Relaxed structures: Pm-3m YB6(111) on Fm-3m TiN(100)

3 cells of YB6(111) on 10 of TiN(100), with [10-1] along [011]; the film is strained by +3.6% and −0.3% in the plane and −1.5% along its normal. The learned potential PET-MAD placed the film on the substrate, for up to three pairs of terminations. DFT then relaxed up to 6 Å on each side of the interface, with the rest of the substrate held and the rest of the film rigid, and the same atoms of each slab alone.

The interface (90 B, 60 N, 60 Ti and 15 Y atoms), relaxed in r2SCAN+rVV10:
225
Lattice="-5.9858 0 0 -2.9929 -14.9645 0 0 0 35.84" pbc="T T F"
N -5.984 -11.972 6.608
N -2.991 -11.972 6.608
N -5.984 -8.979 6.608
N -2.991 -8.979 6.608
N -5.984 -5.986 6.608
N -2.991 -5.986 6.608
N -5.984 -2.993 6.608
N -2.991 -2.993 6.608
N -5.984 0 6.608
N -2.991 0 6.608
Ti -7.482 -13.471 6.791
Ti -4.489 -13.471 6.791
Ti -7.482 -10.478 6.791
Ti -4.489 -10.478 6.791
Ti -4.489 -7.485 6.791
Ti -1.496 -7.485 6.791
Ti -4.489 -4.492 6.791
Ti -1.496 -4.492 6.791
Ti -4.489 -1.499 6.791
Ti -1.496 -1.499 6.791
N -7.482 -13.47 8.771
N -4.49 -13.47 8.771
Ti -5.988 -11.974 8.792
Ti -2.995 -11.974 8.792
N -7.482 -10.477 8.771
N -4.49 -10.477 8.771
Ti -5.988 -8.981 8.792
Ti -2.995 -8.981 8.792
N -4.49 -7.484 8.771
N -1.497 -7.484 8.771
Ti -5.988 -5.988 8.792
Ti -2.995 -5.988 8.792
N -4.49 -4.491 8.771
N -1.497 -4.491 8.771
Ti -5.988 -2.995 8.792
Ti -2.995 -2.995 8.792
N -4.49 -1.498 8.771
N -1.497 -1.498 8.771
Ti -2.995 -0.002 8.792
Ti -0.002 -0.002 8.792
Ti -7.485 -13.468 10.872
Ti -4.492 -13.468 10.872
N -5.986 -11.973 10.901
N -2.993 -11.973 10.901
Ti -7.485 -10.475 10.872
Ti -4.492 -10.475 10.872
N -5.986 -8.98 10.901
N -2.993 -8.98 10.901
Ti -4.492 -7.482 10.872
Ti -1.499 -7.482 10.872
N -5.986 -5.987 10.901
N -2.993 -5.987 10.901
Ti -4.492 -4.49 10.872
Ti -1.499 -4.49 10.872
N -5.986 -2.994 10.901
N -2.993 -2.994 10.901
Ti -4.492 -1.497 10.872
Ti -1.499 -1.497 10.872
N -2.993 -0.001 10.901
N 0 -0.001 10.901
N -4.491 -1.49 12.946
Ti -5.984 -14.952 13.006
Ti -2.998 -14.951 13.007
N -7.484 -13.464 12.988
N -4.491 -13.462 13.006
Ti -5.981 -11.975 13.035
Ti -3.001 -11.973 13.034
N -7.484 -10.486 12.997
N -4.491 -10.482 13.005
Ti -5.985 -8.994 13.022
Ti -2.997 -8.992 13.02
N -4.491 -7.484 12.955
N -1.498 -7.484 12.962
Ti -5.991 -5.979 13.012
Ti -2.99 -5.979 13.011
N -4.491 -4.489 12.985
N -1.498 -4.489 12.995
Ti -5.99 -3.001 13.005
Ti -2.991 -3.001 13.007
N -1.498 -1.495 12.97
Ti -4.49 -7.457 15.043
Ti -4.491 -1.52 15.032
N -5.983 -14.96 15.104
N -2.999 -14.96 15.104
Ti -7.484 -13.45 15.108
Ti -7.484 -10.505 15.149
Ti -4.491 -10.51 15.107
N -5.993 -8.981 15.104
N -2.988 -8.982 15.104
Ti -1.497 -7.458 15.063
N -5.985 -5.983 15.109
N -2.996 -5.984 15.11
Ti -4.49 -4.497 15.129
Ti -1.498 -4.498 15.094
N -5.99 -3.004 15.121
N -2.991 -3.004 15.121
Ti -1.498 -1.499 15.086
Ti -4.49 -13.455 15.181
N -5.987 -11.974 15.196
N -2.994 -11.973 15.195
N -4.492 -1.519 16.968
Ti -5.979 -8.895 17.078
Ti -3.001 -8.894 17.078
N -7.485 -7.506 17.143
N -4.49 -7.469 17.135
N -7.484 -13.423 17.187
N -4.49 -10.403 17.239
Ti -5.957 -6.037 17.167
Ti -3.023 -6.037 17.169
Ti -5.97 -2.906 17.169
Ti -3.014 -2.906 17.168
N -1.498 -1.509 17.163
Ti -5.937 -0.066 17.176
Ti -3.045 -0.068 17.176
Ti -6.017 -11.999 17.292
Ti -2.963 -11.996 17.295
N -1.498 -4.523 17.283
N -4.492 -13.555 17.362
N -7.483 -10.421 17.375
N -4.491 -4.477 17.377
B -4.488 -10.254 18.814
B -1.492 -4.971 18.78
B -5.345 -1.624 19.343
B -3.634 -1.627 19.337
B -4.486 -0.208 19.299
B -6.639 -6.329 19.488
B -2.329 -6.33 19.493
B -5.289 -11.582 19.63
B -3.687 -11.585 19.624
B -4.484 -8.759 19.837
Y -4.497 -4.404 19.828
Y -4.495 -14.173 19.918
Y -7.48 -9.87 19.879
B -1.497 -3.805 20.019
B -5.386 -7.226 20.1
B -3.586 -7.222 20.107
B -7.478 -13.85 20.218
B -8.359 -12.333 20.242
B -6.605 -12.331 20.245
B -2.388 -2.301 20.161
B -0.605 -2.299 20.167
B -5.372 -8.444 21.421
B -3.605 -8.442 21.426
B -6.603 -3.438 21.521
B -2.381 -3.439 21.518
B -4.49 -6.937 21.582
B -1.502 -1.922 21.623
B -8.363 -13.385 21.659
B -6.603 -13.382 21.662
B -7.486 -11.906 21.714
Y -4.443 -1.183 21.965
Y -1.452 -6.318 22.052
Y -4.452 -11.212 22.191
B -6.59 -9.037 22.421
B -2.388 -9.033 22.425
B -5.365 -14.017 22.527
B -3.615 -14.02 22.523
B -4.494 -5.591 22.535
B -5.374 -4.059 22.459
B -3.611 -4.059 22.456
B -7.486 -10.536 22.561
B -1.501 -0.58 22.556
B -4.486 -13.491 23.945
B -6.589 -9.969 23.916
B -2.387 -9.964 23.923
B -7.477 -8.462 23.864
B -5.371 -5.015 23.921
B -3.606 -5.018 23.913
B -4.486 -3.5 23.881
B -2.371 -0.03 23.958
B -0.62 -0.034 23.95
Y -7.479 -12.809 24.394
Y -4.486 -7.821 24.394
Y -1.493 -2.833 24.394
B -4.486 -12.123 24.839
B -5.368 -10.618 24.823
B -3.609 -10.618 24.829
B -1.493 -7.135 24.839
B -6.602 -5.63 24.829
B -2.375 -5.63 24.823
B -4.486 -2.147 24.839
B -5.368 -0.642 24.823
B -3.609 -0.642 24.829
B -5.386 -11.623 26.236
B -3.599 -11.615 26.245
B -4.497 -10.093 26.236
B -6.591 -6.627 26.245
B -2.393 -6.635 26.236
B -1.504 -5.105 26.236
B -5.386 -1.647 26.236
B -3.598 -1.639 26.245
B -4.497 -0.116 26.236
Y -4.44 -14.507 26.626
Y -7.433 -9.518 26.626
Y -4.44 -4.53 26.626
B -8.356 -12.238 27.148
B -6.61 -12.248 27.14
B -3.617 -7.26 27.14
B -5.363 -7.249 27.148
B -2.37 -2.261 27.148
B -0.624 -2.272 27.14
B -7.49 -13.737 27.169
B -4.497 -8.748 27.169
B -1.504 -3.76 27.169
B -8.34 -13.205 28.62
B -6.616 -13.219 28.615
B -7.472 -11.719 28.598
B -5.347 -8.217 28.62
B -3.623 -8.23 28.615
B -4.479 -6.731 28.598
B -6.616 -3.242 28.615
B -2.354 -3.228 28.62
B -1.486 -1.742 28.598
Y -4.536 -11.16 28.727
Y -1.543 -6.172 28.727
Y -4.536 -1.184 28.727
B -5.284 -13.864 29.276
B -3.675 -13.854 29.293
B -7.46 -10.262 29.277
B -6.668 -8.866 29.293
B -2.291 -8.876 29.276
B -4.467 -5.274 29.277
B -5.284 -3.888 29.276
B -3.675 -3.878 29.293
B -1.474 -0.286 29.277

The strained slab of Pm-3m YB6(111) alone (90 B and 15 Y atoms), relaxed in r2SCAN+rVV10:
105
Lattice="-5.9858 0 0 -2.9929 -14.9645 0 0 0 23.04" pbc="T T F"
B -3.606 -11.776 6.542
B -2.41 -6.794 6.536
B -5.315 -1.824 6.538
B -5.203 -11.849 6.555
B -4.443 -10.406 6.599
B -6.796 -6.842 6.567
B -1.597 -5.413 6.604
B -3.715 -1.837 6.564
B -4.519 -0.424 6.594
Y -4.261 -14.464 7.118
Y -7.777 -9.469 7.117
Y -4.257 -4.502 7.122
B -8.27 -12.425 7.24
B -3.73 -7.442 7.233
B -0.65 -2.467 7.238
B -7.434 -13.944 7.318
B -6.546 -12.445 7.255
B -4.561 -8.96 7.317
B -5.454 -7.456 7.261
B -1.51 -3.965 7.322
B -2.374 -2.44 7.264
B -8.326 -13.371 8.735
B -6.563 -13.38 8.733
B -7.451 -11.874 8.688
B -5.426 -8.399 8.732
B -3.664 -8.382 8.738
B -4.542 -6.888 8.688
B -6.592 -3.402 8.72
B -1.484 -1.897 8.692
B -2.369 -3.394 8.754
Y -4.611 -11.181 9.307
Y -1.307 -6.18 9.296
Y -4.388 -1.198 9.3
B -5.345 -13.996 9.643
B -3.578 -13.988 9.649
B -7.506 -10.531 9.64
B -6.64 -9.007 9.643
B -4.495 -5.543 9.639
B -5.364 -4.011 9.637
B -1.47 -0.553 9.641
B -2.42 -9.002 9.65
B -3.599 -4.021 9.657
B -4.479 -13.491 11.066
B -6.616 -10.014 11.064
B -2.39 -10.016 11.069
B -7.496 -8.504 11.066
B -5.371 -5.02 11.068
B -3.611 -5.033 11.067
B -4.485 -3.516 11.066
B -2.366 -0.039 11.067
B -0.606 -0.036 11.066
Y -7.48 -12.822 11.527
Y -4.487 -7.834 11.527
Y -1.495 -2.846 11.527
B -4.487 -12.137 11.972
B -5.369 -10.632 11.956
B -3.611 -10.631 11.961
B -1.494 -7.149 11.972
B -6.603 -5.643 11.961
B -2.376 -5.644 11.956
B -4.487 -2.16 11.972
B -5.369 -0.655 11.956
B -3.61 -0.655 11.961
B -5.387 -11.637 13.369
B -3.6 -11.629 13.378
B -4.498 -10.106 13.369
B -6.593 -6.64 13.378
B -2.394 -6.648 13.369
B -1.506 -5.118 13.369
B -5.387 -1.66 13.369
B -3.6 -1.652 13.378
B -4.498 -0.13 13.369
Y -4.441 -14.52 13.759
Y -7.434 -9.532 13.759
Y -4.441 -4.543 13.759
B -7.491 -13.75 14.302
B -8.357 -12.251 14.281
B -6.611 -12.262 14.272
B -4.498 -8.762 14.302
B -5.365 -7.263 14.281
B -3.618 -7.274 14.272
B -1.505 -3.774 14.302
B -2.372 -2.275 14.281
B -0.625 -2.285 14.272
B -6.617 -13.232 15.748
B -7.473 -11.732 15.73
B -3.624 -8.244 15.748
B -4.48 -6.744 15.73
B -6.617 -3.255 15.748
B -1.487 -1.756 15.73
B -8.341 -13.218 15.753
B -5.348 -8.23 15.753
B -2.355 -3.242 15.753
Y -4.537 -11.174 15.859
Y -1.544 -6.186 15.859
Y -4.537 -1.197 15.859
B -5.285 -13.878 16.409
B -3.676 -13.867 16.425
B -7.461 -10.276 16.41
B -6.669 -8.879 16.425
B -2.292 -8.89 16.409
B -4.468 -5.288 16.41
B -5.285 -3.901 16.409
B -3.676 -3.891 16.425
B -1.476 -0.299 16.41
